Relaxed structures: ScBi2S4Br

In ScBi2S4Br, every Bi atom was replaced by In or Sb. Each began in the structure of ScBi2S4Br, and the atoms and the lattice relaxed within its symmetry.

ScBi2S4Br (C2/m), relaxed in BEEF-vdW (VASP):
{"group": "C2/m", "cell": {"a": 12.852, "b": 3.881, "c": 9.686, "beta": 118.5}, "sites": [["Bi", "4i", 0.2106, 0, 0.7573], ["Br", "2d", 0, 0.5, 0.5], ["S", "4i", 0.1124, 0.5, 0.9424], ["S", "4i", 0.1671, 0, 0.2907], ["Sc", "2a", 0, 0, 0]]}

ScIn2S4Br (C2/m), unstable to distortion according to a learned potential, relaxed in PBEsol (our DFT code):
{"group": "C2/m", "cell": {"a": 11.909, "b": 3.655, "c": 8.946, "beta": 115.0}, "sites": [["Br", "2d", 0, 0.5, 0.5], ["In", "4i", 0.1997, 0, 0.7588], ["S", "4i", 0.1139, 0.5, 0.9173], ["S", "4i", 0.1785, 0, 0.2919], ["Sc", "2a", 0, 0, 0]]}

ScIn2S4Br (C2/m), unstable to distortion according to a learned potential, relaxed in r2SCAN (our DFT code):
{"group": "C2/m", "cell": {"a": 12.087, "b": 3.677, "c": 9.127, "beta": 115.21}, "sites": [["Br", "2d", 0, 0.5, 0.5], ["In", "4i", 0.1985, 0, 0.7619], ["S", "4i", 0.1129, 0.5, 0.9167], ["S", "4i", 0.1814, 0, 0.2862], ["Sc", "2a", 0, 0, 0]]}

ScSb2S4Br (C2/m), relaxed in BEEF-vdW (VASP):
{"group": "C2/m", "cell": {"a": 12.929, "b": 3.785, "c": 9.717, "beta": 119.56}, "sites": [["Br", "2d", 0, 0.5, 0.5], ["S", "4i", 0.1145, 0.5, 0.9472], ["S", "4i", 0.1725, 0, 0.293], ["Sb", "4i", 0.2155, 0, 0.7607], ["Sc", "2a", 0, 0, 0]]}

ScIn2S4Br (C2/m), held on the lattice of ScBi2S4Br, relaxed in HSE06 (our DFT code):
{"group": "C2/m", "cell": {"a": 12.699, "b": 3.829, "c": 9.655, "beta": 118.89}, "sites": [["Br", "2d", 0, 0.5, 0.5], ["In", "4i", 0.2049, 0, 0.7821], ["S", "4i", 0.1089, 0.5, 0.9198], ["S", "4i", 0.1926, 0, 0.2716], ["Sc", "2a", 0, 0, 0]]}

ScIn2S4Br (C2/m), held on the lattice of ScBi2S4Br, relaxed in PBEsol (our DFT code) (doubtful: it relaxed to a cell whose proportions differ from the given one's by over 8%):
{"group": "C2/m", "cell": {"a": 12.385, "b": 3.845, "c": 8.521, "beta": 114.83}, "sites": [["Br", "2d", 0, 0.5, 0.5], ["In", "4i", 0.2089, 0, 0.7592], ["S", "4i", 0.1156, 0.5, 0.9233], ["S", "4i", 0.182, 0, 0.3005], ["Sc", "2a", 0, 0, 0]]}

ScIn2S4Br (C2/m), held on the lattice of ScBi2S4Br, relaxed in r2SCAN (our DFT code):
{"group": "C2/m", "cell": {"a": 12.642, "b": 3.853, "c": 9.312, "beta": 117.5}, "sites": [["Br", "2d", 0, 0.5, 0.5], ["In", "4i", 0.2066, 0, 0.7749], ["S", "4i", 0.111, 0.5, 0.9207], ["S", "4i", 0.1887, 0, 0.281], ["Sc", "2a", 0, 0, 0]]}
